Relaxed structures: Pnma CaZrO3(100) on I-42d CuGaSe2(110)

2 cells of CaZrO3(100) on 2 of CuGaSe2(110), with [010] along [1-10]; the film is strained by −0.9% and −1.1% in the plane and +0.7% along its normal. The learned potential PET-MAD placed the film on the substrate, for up to three pairs of terminations. DFT then relaxed up to 6 Å on each side of the interface, with the rest of the substrate held and the rest of the film rigid, and the same atoms of each slab alone.

The interface (28 Ca, 24 Cu, 24 Ga, 84 O, 48 Se and 28 Zr atoms), relaxed in r2SCAN+rVV10:
236
Lattice="4.6083 6.4309 0 -8.9742 6.4309 0 0 0 56" pbc="T T F"
Se -3.401 2.473 6.533
Se -5.584 8.904 6.533
Se -7.938 5.701 6.874
Se -1.146 5.7 6.874
Cu -1.494 3.41 7.478
Ga -5.898 6.819 7.453
Ga 0.893 6.819 7.453
Cu -3.676 9.841 7.478
Cu -6.474 9.459 8.674
Cu 0.317 9.459 8.674
Se 0.098 2.423 8.887
Se -4.485 5.522 8.883
Se 2.306 5.522 8.883
Ga -2.25 6.434 8.872
Ga 4.541 6.435 8.872
Se -2.085 8.853 8.887
Ga -1.067 3.226 10.842
Cu -5.586 6.423 10.828
Cu 1.205 6.423 10.828
Se -5.537 8.832 10.818
Se 1.254 8.832 10.818
Ga -3.25 9.657 10.842
Se -7.863 5.647 10.862
Se -1.071 5.647 10.862
Cu 0 0 12.821
Se 0.021 2.399 12.836
Ga -4.487 3.215 12.821
Ga 2.304 3.215 12.821
Se -4.448 5.639 12.806
Se 2.343 5.639 12.806
Cu -2.183 6.431 12.821
Se -2.161 8.83 12.836
Se -3.356 2.424 14.814
Cu -1.091 3.215 14.799
Se -1.07 5.615 14.784
Ga -5.579 6.431 14.799
Ga 1.213 6.431 14.799
Se -5.539 8.855 14.814
Cu -3.274 9.646 14.799
Se -3.253 12.045 14.784
Ga 0 0 16.777
Se 0.039 2.424 16.762
Cu -4.487 3.215 16.777
Cu 2.304 3.215 16.777
Se -4.466 5.615 16.792
Se 2.326 5.615 16.792
Ga -2.183 6.431 16.777
Se -2.144 8.855 16.762
Se -5.557 8.83 18.739
Se 1.234 8.83 18.739
Ga -1.091 3.215 18.755
Se -7.843 5.639 18.77
Se -1.052 5.639 18.77
Cu -5.579 6.431 18.755
Cu 1.213 6.431 18.755
Ga -3.274 9.646 18.755
Cu 0 0 20.733
Se 0.021 2.399 20.748
Ga -4.487 3.215 20.733
Ga 2.304 3.215 20.733
Se -4.448 5.639 20.717
Se 2.343 5.639 20.717
Cu -2.183 6.431 20.733
Se -2.161 8.83 20.748
Se -3.356 2.424 22.726
Cu -1.091 3.215 22.711
Se -1.07 5.615 22.695
Ga -5.579 6.431 22.711
Ga 1.213 6.431 22.711
Se -5.539 8.855 22.726
Cu -3.274 9.646 22.711
Se -3.253 12.045 22.695
Se 0.087 2.432 24.608
Cu -4.47 3.216 24.695
Se -4.46 5.604 24.692
Se 2.308 5.62 24.726
Ga -2.176 6.439 24.701
Ga 4.595 6.433 24.69
Se -2.121 8.867 24.665
Cu -6.636 9.665 24.7
Ga -1.067 3.26 26.553
Cu -5.633 6.372 26.62
Se 1.302 8.749 26.589
Se -5.5 8.772 26.613
Ga -3.264 9.68 26.631
Se -1.139 5.678 26.75
Cu 1.165 6.345 26.726
Se -3.302 12.092 26.718
Se 0.037 2.439 28.497
Ga -4.249 3.355 28.511
Ga -6.611 9.616 28.558
Se -4.66 5.657 28.681
Cu 4.456 6.489 28.679
Se -2.08 8.948 28.665
Se 2.179 5.585 28.798
Cu -2.418 6.519 28.767
O -3.453 2.876 30.12
O -5.871 9.017 30.162
O -1.355 5.863 30.32
O -7.958 6.158 30.29
Ca -0.811 8.095 31.121
Zr -6.593 5.072 31.188
Ca -5.247 11.387 31.17
Zr -2.092 1.864 31.302
Zr 0.157 5.018 31.253
Zr -4.337 8.204 31.296
O -0.47 3.084 31.363
Ca -3.183 4.998 31.497
Ca -7.67 8.126 31.538
O -3.474 10.066 31.541
O -5.039 6.346 31.562
O 1.005 6.907 31.6
O -0.801 10.08 32.326
O 1.87 4.379 32.393
O 3.66 6.916 32.363
O -2.654 7.553 32.357
O -2.706 2.792 32.948
O -0.815 5.32 33.036
O -7.249 5.894 32.989
O -5.337 8.576 32.989
Ca 1.411 6.538 33.834
Ca -3.059 9.813 33.81
O 0.851 2.115 33.893
O -3.625 5.332 33.898
Zr -4.359 3.415 34.119
Zr 2.436 3.417 34.138
Zr -8.825 6.617 34.149
Zr -2.031 6.619 34.137
Ca -5.471 6.639 34.339
Ca -0.983 3.445 34.409
O -0.381 7.882 34.352
O -4.883 11.096 34.37
O 1.363 4.748 35.297
O 3.122 7.22 35.279
O -3.11 7.978 35.281
O -1.354 10.449 35.267
O -3.188 3.14 35.861
O -1.414 5.614 35.86
O -7.675 6.355 35.861
O -5.901 8.83 35.86
Ca 3.552 5.052 36.699
Ca -0.935 8.267 36.699
O -0.437 3.042 36.771
O -4.924 6.258 36.771
Zr -2.09 1.792 37.021
Zr -6.577 5.007 37.021
Zr 0.215 5.006 37.02
Zr -4.272 8.222 37.02
Ca -3.121 4.962 37.342
O 0.867 6.971 37.271
Ca -7.608 8.177 37.342
O -3.62 10.187 37.271
O 1.846 4.399 38.181
O 3.619 6.875 38.181
O -2.641 7.615 38.181
O -0.868 10.09 38.181
O -2.703 2.793 38.763
O -0.929 5.266 38.764
O -7.19 6.008 38.763
O -5.416 8.482 38.764
Ca 1.427 6.569 39.602
Ca -3.06 9.784 39.602
O 0.807 2.149 39.675
O -3.68 5.365 39.675
Zr -4.333 3.4 39.925
Zr -8.82 6.615 39.925
Zr -2.028 6.615 39.923
Zr -6.515 9.831 39.923
Ca -0.997 3.444 40.245
Ca -5.484 6.66 40.245
O -0.376 7.866 40.175
O -4.863 11.081 40.175
O 1.361 4.747 41.084
O 3.131 7.223 41.084
O -3.127 7.963 41.084
O -1.356 10.439 41.084
O -3.188 3.14 41.668
O -1.414 5.614 41.667
O -7.675 6.355 41.668
O -5.901 8.83 41.667
Ca 3.552 5.052 42.506
Ca -0.935 8.267 42.506
O -0.437 3.042 42.578
O -4.924 6.258 42.578
Zr -2.09 1.792 42.828
Zr -6.577 5.007 42.828
Zr 0.215 5.006 42.827
Zr -4.272 8.222 42.827
Ca -3.121 4.962 43.149
O 0.867 6.971 43.078
Ca -7.608 8.177 43.149
O -3.62 10.187 43.078
O 1.846 4.399 43.988
O 3.619 6.875 43.988
O -2.641 7.615 43.988
O -0.868 10.09 43.988
O -2.706 2.816 44.552
O -0.952 5.261 44.552
O -7.193 6.031 44.552
O -5.439 8.476 44.552
Ca 1.439 6.563 45.347
Ca -3.048 9.779 45.347
O 0.803 2.153 45.551
O -3.684 5.368 45.551
Zr -4.3 3.374 45.749
Zr -8.787 6.589 45.749
Zr -1.993 6.593 45.748
Zr -6.48 9.808 45.748
O -0.378 7.866 46.012
O -4.865 11.081 46.012
Ca -1.031 3.465 46.078
Ca -5.518 6.681 46.078
O 1.279 4.766 46.8
O 3.09 7.295 46.799
O -3.208 7.981 46.8
O -1.397 10.511 46.799
O -3.196 3.109 47.461
O -1.386 5.632 47.46
O -7.683 6.324 47.461
O -5.873 8.847 47.46
Ca -0.818 8.18 48.476
Ca -5.305 11.395 48.476
Zr -2.006 1.607 48.569
O -0.689 3.223 48.574
Zr -6.493 4.823 48.569
Zr 0.418 4.989 48.57
O -5.176 6.438 48.574
Zr -4.069 8.204 48.57
Ca 1.232 1.845 48.811
Ca -3.255 5.06 48.811
O 0.925 6.932 49.026
O -3.562 10.148 49.026
O -0.631 0.581 49.468
O -5.119 3.796 49.468
O 1.829 4.014 49.47
O -2.658 7.23 49.47

The strained slab of Pnma CaZrO3(100) alone (28 Ca, 84 O and 28 Zr atoms), relaxed in r2SCAN+rVV10:
140
Lattice="4.6083 6.4309 0 -8.9742 6.4309 0 0 0 33.6" pbc="T T F"
O -1.396 5.993 7.248
O -5.883 9.208 7.248
O -3.537 3.005 7.25
O -8.024 6.22 7.25
O -0.487 3.079 7.69
O -4.974 6.295 7.69
Ca -0.802 8.172 7.893
Ca -5.289 11.387 7.893
Zr -2.167 1.979 8.149
Zr 0.015 5.025 8.148
Zr -6.654 5.195 8.149
O 1.127 6.79 8.129
Zr -4.472 8.24 8.148
O -3.361 10.005 8.129
Ca 1.258 1.831 8.266
Ca -3.23 5.047 8.266
O 1.818 4.385 9.261
O 3.625 6.908 9.262
O -2.669 7.601 9.261
O -0.862 10.123 9.262
O -2.659 2.735 9.915
O -0.86 5.246 9.914
O -7.146 5.95 9.915
O -5.347 8.461 9.914
Ca 1.468 6.546 10.631
Ca -3.019 9.761 10.631
O 0.808 2.151 10.725
O -3.679 5.367 10.725
Zr 0.123 0.21 10.976
Zr -4.364 3.426 10.976
Zr 2.426 3.424 10.977
Zr -2.061 6.64 10.977
O -0.368 7.861 11.164
O -4.856 11.076 11.164
Ca -1.009 3.453 11.38
Ca -5.496 6.669 11.38
O 1.381 4.758 12.165
O 3.133 7.202 12.166
O -3.107 7.973 12.165
O -1.355 10.418 12.166
O -3.19 3.143 12.738
O -1.417 5.618 12.737
O -7.677 6.359 12.738
O -5.904 8.833 12.737
O -0.439 3.046 13.647
Ca 3.55 5.055 13.575
O -4.927 6.261 13.647
Ca -0.937 8.271 13.575
Zr -2.092 1.795 13.898
Zr -6.579 5.011 13.898
Zr 0.213 5.01 13.897
Zr -4.274 8.225 13.897
O 0.865 6.975 14.147
O -3.622 10.19 14.147
Ca -3.123 4.965 14.219
Ca -7.61 8.181 14.219
O 1.844 4.403 15.058
O 3.617 6.878 15.058
O -2.643 7.619 15.058
O -0.87 10.094 15.058
O -2.705 2.796 15.639
O -0.931 5.27 15.64
O -7.193 6.012 15.639
O -5.418 8.485 15.64
Ca 1.425 6.573 16.479
Ca -3.062 9.788 16.479
O 0.805 2.153 16.552
O -3.682 5.368 16.552
Zr -4.335 3.403 16.801
Zr -8.822 6.619 16.801
Zr -2.03 6.619 16.8
Zr -6.517 9.834 16.8
Ca -0.999 3.448 17.121
Ca -5.486 6.663 17.121
O -0.378 7.869 17.051
O -4.865 11.085 17.051
O 1.358 4.751 17.961
O 3.129 7.227 17.96
O -3.129 7.966 17.961
O -1.358 10.442 17.96
O -3.19 3.143 18.545
O -1.417 5.618 18.544
O -7.677 6.359 18.545
O -5.904 8.833 18.544
Ca 3.55 5.055 19.382
Ca -0.937 8.271 19.382
O -0.439 3.046 19.454
O -4.927 6.261 19.454
Zr -2.092 1.795 19.705
Zr -6.579 5.011 19.705
Zr 0.213 5.01 19.704
Zr -4.274 8.225 19.704
Ca -3.123 4.965 20.026
O 0.865 6.975 19.954
Ca -7.61 8.181 20.026
O -3.622 10.19 19.954
O 1.844 4.403 20.865
O 3.617 6.878 20.865
O -2.643 7.619 20.865
O -0.87 10.094 20.865
O -2.708 2.819 21.428
O -0.955 5.264 21.429
O -7.195 6.035 21.428
O -5.442 8.48 21.429
Ca 1.437 6.567 22.224
Ca -3.05 9.782 22.224
O 0.801 2.156 22.428
O -3.686 5.372 22.428
Zr -4.302 3.377 22.626
Zr -8.789 6.593 22.626
Zr -1.995 6.596 22.624
Zr -6.483 9.812 22.624
O -0.38 7.869 22.889
O -4.867 11.085 22.889
Ca -1.033 3.469 22.955
Ca -5.52 6.684 22.955
O 1.277 4.77 23.677
O 3.087 7.299 23.676
O -3.21 7.985 23.677
O -1.4 10.515 23.676
O -3.198 3.112 24.338
O -1.389 5.635 24.337
O -7.685 6.328 24.338
O -5.876 8.851 24.337
Zr -2.008 1.611 25.446
Zr -6.495 4.826 25.446
Zr 0.415 4.992 25.446
Zr -4.072 8.208 25.446
Ca -0.82 8.183 25.353
Ca -5.307 11.399 25.353
O -0.691 3.226 25.45
O -5.178 6.442 25.45
Ca 1.23 1.848 25.687
Ca -3.257 5.064 25.687
O 0.923 6.936 25.902
O -3.564 10.151 25.902
O -0.634 0.585 26.344
O -5.121 3.8 26.344
O 1.826 4.018 26.346
O -2.661 7.233 26.346
